Relaxed point defects in Mg2CuAlTe4 (I-4)

Each is one defect in a periodic cell, named by the atoms that it adds and removes. Nearby atoms may have rearranged, and its site needn't be the most stable one. Unless it was free, the lattice is the bulk crystal's, which may come from another functional.

Te in place of one Mg atom (Al6Cu6Mg11Te25, charge +2), relaxed in r2SCAN:
48
Lattice="3.1383 -9.4148 -6.188 3.1383 9.4148 -6.188 9.4148 -3.1383 6.188" pbc="T T T"
Mg 6.203 -3.174 -9.244
Te 7.846 -4.848 -7.733
Te 4.715 -1.391 -7.726
Te 10.967 -1.429 -7.719
Te 7.817 1.397 -7.73
Te 4.71 4.835 -7.69
Te 3.142 -9.399 -6.178
Cu 6.329 -6.206 -6.151
Mg 9.391 -3.133 -6.168
Cu 6.275 -0.005 -6.188
Te 7.701 -7.836 -4.678
Te 4.865 -4.68 -4.674
Te 11.122 -4.722 -4.682
Te 7.686 -1.552 -4.673
Te 4.87 1.55 -4.672
Te 7.717 4.691 -4.653
Te 13.793 -1.383 -4.603
Te 11.102 1.567 -4.649
Te 5.009 7.648 -4.62
Al 6.307 -9.371 -3.081
Mg 9.403 -6.267 -3.091
Mg 3.204 -6.221 -3.069
Al 12.489 -3.178 -3.066
Al 6.31 -3.139 -3.098
Mg 3.209 -0.065 -3.125
Mg 9.396 -0.028 -3.092
Al 6.267 3.127 -3.104
Te 1.737 1.877 -1.597
Te 10.837 4.39 -1.579
Te 10.963 -7.98 -1.513
Te 7.861 -4.558 -1.522
Te 4.742 -1.734 -1.519
Te 10.955 -1.729 -1.52
Te 7.842 1.709 -1.54
Cu 9.322 -9.355 -0.055
Cu 3.229 -3.213 -0.052
Mg 6.275 -6.281 -0.045
Mg 12.552 -6.249 -0.003
Cu 9.41 -3.152 -0.004
Mg 6.294 -0.008 0.015
Mg 12.549 -0.043 0.004
Cu 9.353 3.066 0.036
Te 10.825 -4.686 1.537
Te 8.014 -1.599 1.53
Te 10.831 1.548 1.518
Al 9.476 -6.33 3.056
Mg 6.246 -3.093 3.061
Al 9.349 0.041 3.069

Te in place of one Mg atom (Al6Cu6Mg11Te25, charge +1, atomic moments summing to 0.6 μB), loosely relaxed in r2SCAN:
48
Lattice="3.1383 -9.4148 -6.188 3.1383 9.4148 -6.188 9.4148 -3.1383 6.188" pbc="T T T"
Mg 6.197 -3.187 -9.254
Al 9.442 -0.033 -9.285
Te 7.812 1.369 -7.769
Te 7.89 -4.816 -7.74
Te 4.697 -1.401 -7.726
Te 11.006 -1.43 -7.717
Te 4.704 4.821 -7.711
Cu 6.343 -6.2 -6.221
Mg 9.426 -3.112 -6.172
Cu 6.276 -0.01 -6.198
Te 3.471 -9.004 -5.764
Te 7.658 -7.864 -4.705
Te 4.854 -4.723 -4.7
Te 11.107 -4.738 -4.674
Te 7.682 -1.565 -4.673
Te 4.876 1.547 -4.674
Te 7.738 4.675 -4.657
Te 11.071 1.582 -4.644
Te 5.021 7.589 -4.608
Te 13.68 -1.361 -4.537
Mg 3.181 -0.094 -3.168
Mg 3.149 -6.27 -3.105
Mg 9.377 -6.303 -3.12
Al 6.287 -3.165 -3.122
Mg 9.385 -0.021 -3.085
Al 6.284 3.124 -3.105
Al 12.548 3.117 -3.082
Mg 9.438 6.246 -3.065
Al 12.443 -3.18 -3.045
Te 1.771 1.891 -1.722
Te 10.961 -7.993 -1.535
Te 7.842 -4.584 -1.547
Te 4.721 -1.75 -1.546
Te 10.914 -1.737 -1.484
Te 7.853 1.722 -1.519
Te 10.976 4.513 -1.496
Cu 9.296 -9.306 -0.059
Mg 6.25 -6.309 -0.064
Cu 3.232 -3.265 -0.078
Mg 12.542 -6.272 -0.011
Cu 9.37 -3.176 0.01
Mg 6.272 -0.013 -0.009
Mg 12.548 -0.039 0.001
Cu 9.415 3.141 -0.019
Te 10.8 -4.729 1.515
Te 7.965 -1.608 1.518
Te 10.812 1.553 1.498
Al 9.341 0.02 3.033

Cu in place of one Te atom (Al6Cu7Mg12Te23, charge +3), relaxed in r2SCAN:
48
Lattice="3.1383 -9.4148 -6.188 3.1383 9.4148 -6.188 9.4148 -3.1383 6.188" pbc="T T T"
Mg 6.226 -3.397 -9.292
Cu 6.992 -0.769 -8.834
Te 4.757 -1.338 -7.819
Te 7.864 -4.891 -7.687
Te 4.65 4.942 -7.598
Te 10.954 -1.269 -7.545
Cu 6.241 -6.282 -6.246
Mg 9.391 -3.159 -6.171
Mg 3.183 -3.111 -6.173
Cu 6.016 -0.254 -5.928
Te 7.631 -7.801 -4.666
Te 4.905 -4.691 -4.686
Te 11.134 -4.707 -4.679
Te 13.99 -1.583 -4.674
Te 4.889 1.634 -4.704
Te 4.857 7.756 -4.748
Te 7.739 -1.54 -4.642
Te 11.215 1.567 -4.58
Te 7.7 4.805 -4.545
Mg 2.713 -5.776 -3.467
Al 6.541 -9.687 -3.334
Mg 3.136 0.061 -3.158
Mg 9.438 -6.285 -3.106
Al 6.249 -3.072 -3.084
Al 12.445 -3.059 -3.136
Al 6.31 3.116 -3.058
Mg 9.416 0.042 -3.038
Mg 9.396 6.411 -2.961
Te 7.853 -4.539 -1.615
Te 4.681 -1.645 -1.551
Te 1.583 1.75 -1.578
Te 11.034 -7.936 -1.541
Te 10.922 -1.738 -1.497
Te 7.866 1.74 -1.49
Te 10.95 4.619 -1.497
Cu 3.322 -3.244 -0.106
Cu 9.554 -9.298 0.046
Cu 9.331 -3.182 0.012
Mg 6.282 0.024 -0.002
Mg 12.492 -0.028 -0.004
Cu 9.413 3.185 -0.018
Mg 6.714 -5.786 0.476
Te 10.842 -4.678 1.499
Te 7.945 -1.587 1.528
Te 10.762 1.557 1.462
Al 9.425 -6.169 3.149
Al 9.387 -0.008 3.061
Mg 9.433 -3.071 6.096

Cu in place of one Te atom (Al6Cu7Mg12Te23, charge -1), loosely relaxed in r2SCAN:
48
Lattice="3.1383 -9.4148 -6.188 3.1383 9.4148 -6.188 9.4148 -3.1383 6.188" pbc="T T T"
Mg 6.336 -2.984 -9.307
Mg 6.627 2.728 -9.22
Te 4.779 4.649 -7.857
Te 10.857 -1.222 -7.846
Cu 7.802 0.917 -7.81
Te 7.844 -4.687 -7.647
Te 4.967 -1.144 -7.638
Cu 6.264 6.105 -6.332
Cu 6.301 -6.208 -6.224
Mg 3.308 -3.05 -6.218
Mg 9.493 -2.966 -6.169
Mg 3.134 3.153 -6.18
Mg 8.711 2.529 -6.026
Cu 6.659 0.578 -5.828
Te 4.868 7.757 -4.917
Te 7.784 -7.793 -4.81
Te 13.995 -1.528 -4.704
Te 11.089 1.526 -4.712
Te 4.865 -4.756 -4.627
Te 11.147 -4.647 -4.621
Te 7.695 -1.536 -4.575
Te 7.664 4.724 -4.627
Te 4.766 1.655 -4.475
Al 6 -9.166 -3.413
Mg 9.35 -6.225 -3.068
Al 12.628 -3.087 -3.068
Al 12.576 3.037 -3.147
Al 6.326 -3.227 -3.042
Mg 3.085 -0.038 -3.013
Mg 9.463 -0.007 -3.038
Al 6.239 3.256 -2.993
Te 10.966 4.53 -1.619
Te 11.034 -7.903 -1.534
Te 4.715 -1.771 -1.536
Te 10.956 -1.793 -1.457
Te 1.547 1.765 -1.511
Te 7.868 1.765 -1.516
Te 7.632 -4.794 -1.392
Cu 9.405 -9.392 -0.092
Mg 6.32 -0.033 -0.056
Mg 12.497 6.248 -0.069
Cu 9.307 -3.311 -0.041
Cu 9.414 3.201 0.016
Te 10.86 -4.746 1.512
Te 8.026 -1.587 1.515
Te 10.864 1.654 1.541
Mg 6.212 -3.053 3.107
Al 9.421 0.048 3.07

Cu in place of one Te atom (Al6Cu7Mg12Te23, charge -3), relaxed in r2SCAN:
48
Lattice="3.1383 -9.4148 -6.188 3.1383 9.4148 -6.188 9.4148 -3.1383 6.188" pbc="T T T"
Mg 6.289 -0.044 -12.287
Mg 6.289 -2.986 -9.233
Mg 6.398 2.718 -8.688
Te 11.385 -1.524 -7.921
Te 7.832 -4.839 -7.763
Te 4.505 -1.367 -7.757
Cu 7.867 0.853 -7.71
Te 4.655 4.811 -7.683
Cu 5.754 0.772 -6.748
Mg 9.263 2.593 -6.575
Mg 9.491 -2.942 -6.513
Cu 12.592 -0.013 -6.147
Cu 6.156 6.27 -6.078
Cu 6.282 -6.141 -6.037
Mg 3.297 -3.232 -5.997
Te 7.745 -0.957 -5.843
Te 10.993 -4.642 -4.811
Te 7.679 4.503 -4.838
Te 7.859 -7.763 -4.685
Te 14.032 -1.544 -4.585
Te 10.976 1.346 -4.617
Te 4.579 1.573 -4.617
Te 4.953 7.99 -4.474
Te 5.012 -4.632 -4.357
Mg 8.772 -0.581 -3.299
Al 12.437 -3.121 -3.211
Al 12.469 2.955 -3.151
Al 6.194 3.107 -3.175
Mg 9.444 -6.187 -3.025
Al 6.719 -2.772 -2.945
Mg 3.054 -0.068 -2.91
Al 6.556 -9.15 -2.798
Te 7.811 1.631 -1.682
Te 10.816 -1.774 -1.629
Te 11.031 -7.934 -1.456
Te 10.999 4.501 -1.55
Te 4.631 -1.73 -1.374
Te 1.558 1.779 -1.404
Te 7.805 -4.774 -1.32
Mg 12.364 0.001 -0.081
Cu 9.312 3.115 -0.085
Cu 9.484 -3.316 0.008
Mg 6.297 -0.013 -0.013
Te 8.121 -1.579 1.468
Te 10.854 -4.809 1.617
Te 10.777 1.663 1.553
Mg 6.385 -3.345 2.834
Al 9.415 0.026 3.146

Cu in place of one Te atom (Al6Cu7Mg12Te23, charge -2, atomic moments summing to 0.4 μB), loosely relaxed in r2SCAN:
48
Lattice="3.1383 -9.4148 -6.188 3.1383 9.4148 -6.188 9.4148 -3.1383 6.188" pbc="T T T"
Mg 6.37 -2.968 -9.307
Al 9.13 0.097 -9.344
Mg 6.61 2.817 -9.114
Te 11.051 -1.355 -7.868
Te 4.721 4.695 -7.879
Cu 7.539 0.814 -7.837
Te 5.033 -1.051 -7.695
Te 7.852 -4.691 -7.625
Cu 6.268 6.091 -6.352
Mg 3.375 -2.973 -6.25
Cu 6.315 -6.219 -6.172
Mg 9.523 -2.937 -6.194
Mg 8.588 2.447 -6.221
Cu 6.637 0.601 -5.715
Te 4.909 7.735 -4.912
Te 11.045 1.555 -4.769
Te 7.706 -7.842 -4.7
Te 14.013 -1.482 -4.719
Te 7.677 4.669 -4.674
Te 4.852 -4.714 -4.647
Te 11.149 -4.638 -4.622
Te 7.685 -1.557 -4.586
Te 4.704 1.672 -4.434
Al 12.547 3.043 -3.19
Mg 9.35 -6.236 -3.081
Al 12.646 -3.041 -3.109
Mg 9.425 0.029 -3.096
Al 6.361 -3.251 -3.046
Mg 3.071 -0.056 -2.977
Al 6.237 3.262 -3.003
Te 10.993 4.525 -1.603
Te 11.073 -7.864 -1.532
Te 4.74 -1.78 -1.535
Te 10.951 -1.756 -1.506
Te 1.548 1.765 -1.484
Te 7.843 1.764 -1.504
Te 7.647 -4.817 -1.381
Cu 9.434 -9.364 -0.088
Cu 9.337 -3.29 -0.076
Mg 6.266 0 -0.008
Mg 12.542 0.027 -0.009
Cu 9.408 3.199 0.02
Mg 12.518 6.249 -0.011
Te 10.874 -4.727 1.491
Te 8.057 -1.562 1.48
Te 10.873 1.662 1.554
Mg 6.292 -3.146 3.03
Al 9.434 0.05 3.082

Cu in place of one Te atom (Al6Cu7Mg12Te23, charge -4, atomic moments summing to 0.4 μB), loosely relaxed in r2SCAN:
48
Lattice="3.1383 -9.4148 -6.188 3.1383 9.4148 -6.188 9.4148 -3.1383 6.188" pbc="T T T"
Mg 6.269 -0.075 -12.302
Mg 6.279 -3.008 -9.272
Mg 6.451 2.674 -8.726
Te 11.265 -1.447 -7.951
Te 4.519 -1.4 -7.754
Te 7.826 -4.816 -7.741
Te 4.69 4.785 -7.743
Cu 7.849 0.961 -7.606
Cu 5.675 0.849 -6.785
Mg 9.446 -2.881 -6.468
Mg 9.255 2.665 -6.493
Cu 12.553 -0.022 -6.175
Cu 6.202 6.182 -6.141
Cu 6.289 -6.146 -6.043
Mg 3.305 -3.25 -6.003
Te 7.734 -0.864 -5.793
Te 10.98 -4.637 -4.806
Te 7.703 4.537 -4.755
Te 7.825 -7.792 -4.69
Te 14.008 -1.56 -4.638
Te 11.015 1.38 -4.601
Te 4.586 1.576 -4.561
Te 4.922 7.844 -4.634
Te 5.028 -4.643 -4.36
Mg 8.814 -0.563 -3.292
Al 12.465 -3.138 -3.209
Al 12.493 2.963 -3.146
Al 6.203 3.123 -3.139
Mg 9.423 -6.221 -3.039
Al 6.799 -2.787 -2.957
Al 6.293 -9.139 -2.888
Mg 3.08 -0.085 -2.876
Te 7.811 1.623 -1.652
Te 10.863 -1.761 -1.628
Te 10.985 4.493 -1.553
Te 11.034 -7.953 -1.467
Te 4.685 -1.763 -1.39
Te 1.553 1.763 -1.399
Te 7.866 -4.767 -1.302
Mg 12.455 -0.022 -0.105
Cu 9.305 3.117 -0.065
Cu 9.527 -3.287 0.003
Mg 6.292 -0.026 0.009
Te 8.121 -1.605 1.485
Te 10.79 1.62 1.523
Te 10.887 -4.795 1.622
Mg 6.339 -3.287 2.924
Al 9.425 0.01 3.138

Cu in place of one Mg atom (Al6Cu7Mg11Te24, charge -1), relaxed in r2SCAN:
48
Lattice="3.1383 -9.4148 -6.188 3.1383 9.4148 -6.188 9.4148 -3.1383 6.188" pbc="T T T"
Mg 6.306 -3.088 -9.343
Al 9.37 -0.035 -9.337
Mg 6.234 3.082 -9.343
Te 7.812 -4.859 -7.731
Te 4.712 -1.422 -7.727
Te 10.97 -1.417 -7.731
Te 7.833 1.415 -7.727
Te 4.731 4.841 -7.728
Cu 6.232 -6.315 -6.24
Mg 9.414 -3.152 -6.202
Cu 12.572 -0.05 -6.171
Cu 6.269 0 -6.193
Mg 3.144 3.145 -6.185
Mg 9.404 3.126 -6.179
Cu 6.238 6.302 -6.157
Te 14.047 -1.665 -4.774
Te 4.768 7.931 -4.772
Te 7.686 -7.833 -4.671
Te 4.858 -4.726 -4.676
Te 11.135 -4.72 -4.67
Te 7.696 -1.566 -4.662
Te 11.15 1.561 -4.658
Te 4.847 1.548 -4.645
Te 7.696 4.731 -4.65
Mg 9.417 -6.284 -3.097
Al 6.261 -3.141 -3.098
Al 12.595 -3.112 -3.147
Mg 9.423 0.004 -3.091
Al 6.274 3.142 -3.094
Mg 3.082 0.026 -3.035
Al 12.529 3.171 -3.048
Mg 9.466 6.245 -3.034
Te 10.968 -8.007 -1.526
Te 7.844 -4.559 -1.524
Te 4.697 -1.723 -1.519
Te 10.995 -1.726 -1.539
Te 7.867 1.736 -1.518
Te 1.472 1.625 -1.429
Te 11.081 4.636 -1.429
Mg 12.548 -6.278 -0.008
Cu 9.418 -3.137 -0.002
Mg 6.28 0.004 0.006
Cu 9.468 3.173 -0.025
Cu 12.551 6.274 0.001
Te 10.835 -4.704 1.531
Te 7.999 -1.579 1.53
Te 10.831 1.564 1.538
Al 9.448 -0.04 3.137

Cu in place of one Al atom (Al5Cu7Mg12Te24, charge -2), relaxed in r2SCAN:
48
Lattice="3.1383 -9.4148 -6.188 3.1383 9.4148 -6.188 9.4148 -3.1383 6.188" pbc="T T T"
Mg 6.346 -3.208 -9.207
Mg 6.265 3.14 -9.221
Te 7.87 -4.896 -7.717
Te 4.705 -1.442 -7.745
Te 10.991 -1.434 -7.707
Te 7.851 1.407 -7.696
Te 4.693 4.869 -7.681
Cu 6.284 -6.216 -6.199
Mg 9.34 -3.175 -6.225
Mg 3.138 -3.135 -6.187
Cu 6.21 0.003 -6.182
Cu 12.548 0 -6.19
Mg 3.169 3.066 -6.136
Mg 9.37 3.207 -6.141
Te 7.691 -7.851 -4.684
Te 11.145 -4.717 -4.7
Te 13.982 -1.559 -4.656
Te 7.689 -1.547 -4.664
Te 4.889 1.585 -4.66
Te 11.119 1.559 -4.672
Te 4.861 7.832 -4.657
Te 4.829 -4.717 -4.631
Te 7.669 4.697 -4.647
Mg 3.197 0.06 -3.173
Mg 9.362 6.226 -3.158
Al 6.286 -9.415 -3.093
Mg 9.417 -6.275 -3.138
Al 12.538 -3.152 -3.105
Al 6.269 -3.109 -3.095
Cu 6.285 3.127 -3.098
Al 12.538 3.125 -3.09
Mg 9.359 0.047 -3.029
Te 7.855 -4.564 -1.551
Te 10.977 -7.997 -1.538
Te 4.698 -1.687 -1.538
Te 10.973 -1.724 -1.546
Te 1.586 1.714 -1.513
Te 7.843 1.741 -1.54
Te 10.968 4.553 -1.523
Mg 6.351 0.036 -0.052
Cu 3.198 -3.147 0.013
Cu 9.41 -3.14 -0.008
Mg 0.009 -0.015 -0.005
Cu 9.418 3.065 -0.014
Te 10.826 -4.708 1.531
Te 8.001 -1.585 1.541
Te 10.867 1.569 1.546
Al 9.441 -0.01 3.09

Cu in place of one Al atom (Al5Cu7Mg12Te24, charge -1, atomic moments summing to 0.8 μB), relaxed in r2SCAN:
48
Lattice="3.1383 -9.4148 -6.188 3.1383 9.4148 -6.188 9.4148 -3.1383 6.188" pbc="T T T"
Al 9.423 -0.008 -9.265
Mg 6.345 -3.214 -9.228
Mg 6.268 3.139 -9.239
Te 7.877 -4.93 -7.697
Te 4.714 -1.439 -7.738
Te 10.996 -1.434 -7.699
Te 7.843 1.412 -7.697
Te 4.704 4.87 -7.688
Cu 6.283 -6.23 -6.185
Mg 9.372 -3.174 -6.215
Cu 6.217 0.007 -6.186
Cu 12.549 0 -6.184
Mg 3.166 3.07 -6.173
Mg 3.148 9.399 -6.19
Te 7.68 -7.852 -4.664
Te 11.154 -4.724 -4.681
Te 13.983 -1.559 -4.657
Te 7.685 -1.544 -4.672
Te 4.872 1.576 -4.652
Te 11.118 1.567 -4.675
Te 4.87 7.82 -4.65
Te 4.837 -4.715 -4.643
Te 7.678 4.701 -4.643
Mg 3.174 0.039 -3.155
Mg 9.417 -6.28 -3.122
Al 6.276 -3.118 -3.097
Al 12.546 -3.142 -3.104
Mg 9.356 0.066 -3.057
Cu 6.279 3.135 -3.122
Al 12.543 3.129 -3.094
Mg 9.377 6.245 -3.146
Te 10.957 -1.717 -1.553
Te 10.974 -8.002 -1.534
Te 7.86 -4.557 -1.548
Te 4.704 -1.698 -1.536
Te 1.584 1.714 -1.515
Te 7.819 1.776 -1.518
Te 10.973 4.553 -1.525
Mg 12.549 -6.277 -0.006
Mg 6.242 -6.212 0.022
Cu 3.194 -3.142 0.012
Cu 9.416 -3.14 -0.007
Mg 6.318 0.033 -0.032
Cu 9.421 3.075 -0.011
Te 10.826 -4.708 1.525
Te 8.002 -1.581 1.527
Te 10.863 1.561 1.534
Al 9.429 -0.011 3.092

Mg in place of one Te atom (Al6Cu6Mg13Te23, charge +2), relaxed in r2SCAN:
48
Lattice="3.1383 -9.4148 -6.188 3.1383 9.4148 -6.188 9.4148 -3.1383 6.188" pbc="T T T"
Mg 6.359 -3.274 -9.4
Mg 6.748 0.424 -8.523
Te 4.709 -1.499 -7.827
Te 7.868 -4.889 -7.735
Te 11.006 -1.363 -7.656
Te 4.664 4.921 -7.655
Cu 6.337 -6.321 -6.223
Mg 9.424 -3.145 -6.235
Mg 3.119 -3.181 -6.127
Cu 5.895 -0.307 -5.918
Te 4.958 -4.7 -4.716
Te 11.142 -4.714 -4.712
Te 7.715 -1.558 -4.688
Te 11.2 1.505 -4.651
Te 4.84 1.622 -4.713
Te 7.681 4.724 -4.682
Te 7.708 -7.825 -4.646
Te 14.108 -1.616 -4.566
Te 4.93 7.856 -4.63
Mg 2.997 -5.891 -3.268
Mg 9.456 -6.288 -3.114
Al 6.275 -3.1 -3.08
Al 12.464 -3.134 -3.121
Mg 3.143 0.018 -3.114
Mg 9.407 0.014 -3.084
Al 6.319 3.116 -3.093
Al 6.275 -9.285 -2.996
Te 7.858 -4.569 -1.577
Te 11.022 -7.998 -1.531
Te 10.936 -1.755 -1.531
Te 4.7 -1.693 -1.534
Te 1.606 1.728 -1.535
Te 7.863 1.711 -1.52
Te 10.946 4.589 -1.542
Mg 0.083 -0.055 -0.07
Cu 9.519 -9.424 0.005
Cu 9.375 -3.173 -0.006
Cu 3.17 -3.127 -0.034
Mg 6.282 0.002 0.021
Mg 12.48 -0.002 -0.043
Cu 9.424 3.147 -0.035
Mg 6.485 -6.103 0.206
Te 10.836 -4.689 1.508
Te 8.001 -1.588 1.511
Te 10.799 1.567 1.487
Al 9.396 -6.222 3.093
Mg 6.253 -3.076 3.093
Al 9.431 -0.025 3.078

Mg in place of one Te atom (Al6Cu6Mg13Te23, charge +4), loosely relaxed in r2SCAN:
48
Lattice="3.1383 -9.4148 -6.188 3.1383 9.4148 -6.188 9.4148 -3.1383 6.188" pbc="T T T"
Mg 5.981 -3.451 -9.404
Te 4.79 -1.406 -7.79
Te 7.86 -4.697 -7.723
Mg 7.768 -1.578 -7.691
Te 10.744 -1.15 -7.572
Te 4.733 5.054 -7.539
Cu 6.214 -6.138 -6.328
Mg 9.573 -3.349 -5.941
Cu 6.025 -0.313 -5.877
Te 7.719 -7.734 -4.871
Te 4.853 -4.673 -4.71
Te 13.898 -1.495 -4.666
Te 4.934 1.654 -4.727
Te 11.293 -4.843 -4.55
Te 7.816 -1.565 -4.633
Te 11.212 1.7 -4.586
Te 7.673 4.959 -4.566
Te 4.662 7.923 -4.522
Al 6.831 -9.816 -3.747
Mg 2.696 -5.748 -3.407
Mg 3.148 0.095 -3.191
Mg 9.427 -6.361 -3.087
Al 6.175 -3.094 -3.089
Al 12.508 -3.043 -3.081
Al 6.337 3.223 -3.136
Mg 9.509 0.134 -3.05
Mg 9.339 6.408 -2.841
Te 7.848 -4.539 -1.708
Te 4.674 -1.598 -1.561
Te 1.607 1.778 -1.598
Te 7.9 1.85 -1.58
Te 11.002 -8.011 -1.548
Te 10.904 -1.752 -1.498
Te 11.009 4.683 -1.453
Mg 12.579 -0.039 -0.114
Mg 6.387 0.061 -0.139
Cu 9.495 3.18 -0.058
Mg 12.553 -12.352 -0.032
Cu 9.434 -9.253 0.039
Mg 12.527 -6.232 -0.025
Cu 9.239 -3.214 0.015
Cu 3.17 -2.858 0.122
Mg 6.845 -5.495 0.592
Te 10.71 1.392 1.343
Te 10.827 -4.635 1.488
Te 7.835 -1.628 1.541
Al 9.343 -0.078 3.036
Al 9.477 -6.127 3.189

Mg in place of one Te atom (Al6Cu6Mg13Te23, charge -2), relaxed in r2SCAN:
48
Lattice="3.1383 -9.4148 -6.188 3.1383 9.4148 -6.188 9.4148 -3.1383 6.188" pbc="T T T"
Mg 6.343 -3.134 -9.447
Mg 6.276 2.961 -8.967
Al 9.305 0.439 -8.887
Te 7.849 -4.873 -7.819
Te 4.759 -1.428 -7.812
Te 11.024 -1.445 -7.767
Te 4.698 5.01 -7.749
Mg 6.593 0.84 -7.095
Mg 9.427 -3.137 -6.292
Mg 8.897 2.447 -6.252
Cu 6.312 -6.29 -6.238
Mg 3.221 -3.216 -6.211
Te 11.111 -4.771 -4.764
Te 11.28 1.605 -4.797
Te 7.708 4.759 -4.818
Te 7.741 -7.863 -4.748
Te 7.602 -1.717 -4.696
Te 13.993 -1.554 -4.698
Te 4.655 1.6 -4.652
Te 4.781 -4.895 -4.626
Cu 7.324 1.054 -4.641
Te 4.903 8.023 -4.576
Mg 9.485 0.01 -3.432
Al 6.323 3.166 -3.29
Mg 9.357 -6.289 -3.154
Al 12.56 -3.178 -3.228
Al 6.266 -3.336 -3.094
Mg 3.088 -0.058 -3.073
Te 10.908 -1.786 -1.694
Te 7.889 1.663 -1.73
Te 11.031 -8 -1.632
Te 4.733 -1.747 -1.585
Te 1.547 1.71 -1.565
Te 10.964 4.604 -1.63
Te 7.654 -4.845 -1.456
Cu 9.33 -3.27 -0.175
Mg 12.551 -0.01 -0.246
Cu 9.481 -9.472 -0.108
Mg 6.302 0.021 -0.096
Cu 9.422 3.121 -0.136
Cu 3.086 -2.98 0.039
Mg 12.547 6.245 0.001
Te 10.881 -4.69 1.398
Te 8.021 -1.605 1.398
Te 10.854 1.545 1.379
Al 9.432 -6.223 3
Mg 6.23 -3.111 2.993
Al 9.44 -0.025 2.978

Mg in place of one Te atom (Al6Cu6Mg13Te23, charge -4), loosely relaxed in r2SCAN:
48
Lattice="3.1383 -9.4148 -6.188 3.1383 9.4148 -6.188 9.4148 -3.1383 6.188" pbc="T T T"
Mg 6.237 -3.124 -9.386
Mg 7.057 0.417 -8.653
Te 11.105 -1.453 -7.79
Te 4.718 4.851 -7.797
Te 7.81 -4.777 -7.731
Te 4.66 -1.377 -7.73
Mg 8.382 2.135 -6.519
Mg 9.44 -2.995 -6.277
Mg 3.188 3.162 -6.26
Cu 6.328 -6.266 -6.19
Mg 15.645 -3.23 -6.129
Cu 12.538 -0.076 -6.129
Cu 6.483 0.351 -6.14
Cu 6.236 6.17 -6.142
Te 11.009 1.668 -4.897
Te 7.746 4.538 -4.752
Te 7.846 -7.774 -4.732
Te 11.094 -4.666 -4.692
Te 4.935 -4.622 -4.728
Te 7.66 -1.522 -4.686
Te 4.812 7.778 -4.679
Te 14.107 -1.506 -4.556
Te 4.739 1.581 -4.563
Mg 9.453 0.087 -3.278
Al 12.551 -3.073 -3.173
Al 12.472 3.033 -3.159
Mg 9.385 -6.209 -3.059
Al 6.253 3.215 -3.106
Mg 9.342 6.179 -3.147
Al 6.444 -3.198 -3.046
Mg 3.117 -0.062 -2.992
Mg 3.821 -6.132 -2.58
Al 6.5 -8.505 -2.399
Te 10.959 -1.646 -1.607
Te 7.843 1.708 -1.589
Te 10.945 4.544 -1.557
Te 10.974 -8.01 -1.527
Te 4.736 -1.791 -1.498
Te 1.542 1.701 -1.465
Te 7.806 -4.674 -1.398
Cu 9.438 -3.162 -0.122
Mg 12.539 -6.275 0.009
Mg 6.307 -0.017 -0.013
Cu 9.365 3.15 -0.023
Te 10.838 -4.691 1.534
Te 8.016 -1.634 1.503
Te 10.785 1.532 1.492
Al 9.392 -0.044 3.103

Mg in place of one Te atom (Al6Cu6Mg13Te23, charge +3, atomic moments summing to 0.5 μB), loosely relaxed in r2SCAN:
48
Lattice="3.1383 -9.4148 -6.188 3.1383 9.4148 -6.188 9.4148 -3.1383 6.188" pbc="T T T"
Te 7.699 -1.433 -10.644
Mg 6.037 -3.412 -9.469
Mg 7.839 -1.464 -7.772
Te 4.781 -1.43 -7.777
Te 7.84 -4.697 -7.713
Te 10.699 -1.178 -7.605
Te 4.768 5.12 -7.512
Cu 6.252 -6.173 -6.284
Mg 9.657 -3.309 -6.032
Cu 6.014 -0.336 -5.863
Te 7.609 -7.79 -4.755
Te 4.849 -4.674 -4.693
Te 7.827 -1.589 -4.654
Te 4.916 1.645 -4.721
Te 13.883 -1.492 -4.639
Te 11.219 1.689 -4.585
Te 7.645 4.921 -4.566
Te 11.247 -4.849 -4.516
Mg 2.689 -5.741 -3.383
Mg 3.129 0.104 -3.165
Mg 9.354 -6.407 -3.103
Al 6.186 -3.083 -3.085
Al 12.509 -3.069 -3.062
Mg 9.482 0.118 -3.073
Al 6.291 3.217 -3.098
Mg 9.294 6.451 -2.859
Te 7.858 -4.515 -1.676
Te 1.593 1.788 -1.572
Te 7.909 1.857 -1.581
Te 10.974 -8.015 -1.535
Te 10.926 -1.716 -1.495
Te 4.718 -1.547 -1.54
Te 10.973 4.706 -1.475
Mg 12.593 0.009 -0.106
Mg 12.532 -12.358 -0.017
Cu 9.385 -9.314 0.011
Mg 12.519 -6.246 -0.018
Cu 9.278 -3.157 0.012
Mg 6.351 0.197 -0.047
Cu 9.477 3.208 -0.032
Cu 3.211 -2.71 0.24
Mg 6.814 -5.53 0.581
Te 10.696 1.401 1.357
Te 10.824 -4.629 1.497
Te 7.842 -1.6 1.533
Al 4.095 -0.958 1.959
Al 9.335 -0.07 3.055
Al 9.464 -6.117 3.201

Mg in place of one Te atom (Al6Cu6Mg13Te23, charge -1, atomic moments summing to 0.3 μB), loosely relaxed in r2SCAN:
48
Lattice="3.1383 -9.4148 -6.188 3.1383 9.4148 -6.188 9.4148 -3.1383 6.188" pbc="T T T"
Mg 6.288 -3.156 -9.428
Al 9.073 0.079 -9.146
Mg 6.399 2.936 -9.137
Te 7.815 -4.857 -7.771
Te 4.822 -1.343 -7.814
Te 4.748 4.844 -7.806
Te 10.979 -1.358 -7.745
Mg 7.074 0.669 -7.148
Mg 9.435 -3.124 -6.279
Cu 6.293 -6.309 -6.231
Mg 3.236 -3.129 -6.24
Mg 8.977 2.706 -5.88
Te 4.846 7.813 -4.791
Te 7.593 -7.911 -4.656
Te 4.813 -4.821 -4.678
Te 11.081 -4.787 -4.743
Te 7.627 -1.666 -4.695
Te 14.004 -1.581 -4.708
Te 4.728 1.634 -4.721
Te 11.319 1.58 -4.74
Te 7.683 4.886 -4.681
Cu 7.342 1.068 -4.606
Mg 9.507 0 -3.36
Al 6.268 3.222 -3.251
Al 12.546 -3.187 -3.217
Mg 9.289 -6.305 -3.119
Al 6.265 -3.288 -3.09
Mg 3.113 0.007 -3.134
Te 10.891 -1.813 -1.662
Te 7.821 1.668 -1.731
Te 11.039 -7.955 -1.625
Te 4.713 -1.716 -1.622
Te 1.542 1.723 -1.59
Te 10.97 4.558 -1.637
Te 7.612 -4.819 -1.426
Mg 12.492 -0.009 -0.216
Cu 9.525 -9.432 -0.103
Cu 9.286 -3.269 -0.139
Cu 3.131 -3.113 -0.131
Mg 6.215 0.032 -0.053
Cu 9.377 3.119 -0.15
Te 10.871 -4.671 1.411
Te 7.99 -1.571 1.406
Te 10.818 1.56 1.375
Al 9.496 -6.248 3.021
Al 9.421 -0.002 2.977
Mg 6.276 -3.034 3.083
Mg 9.394 -3.172 6.121
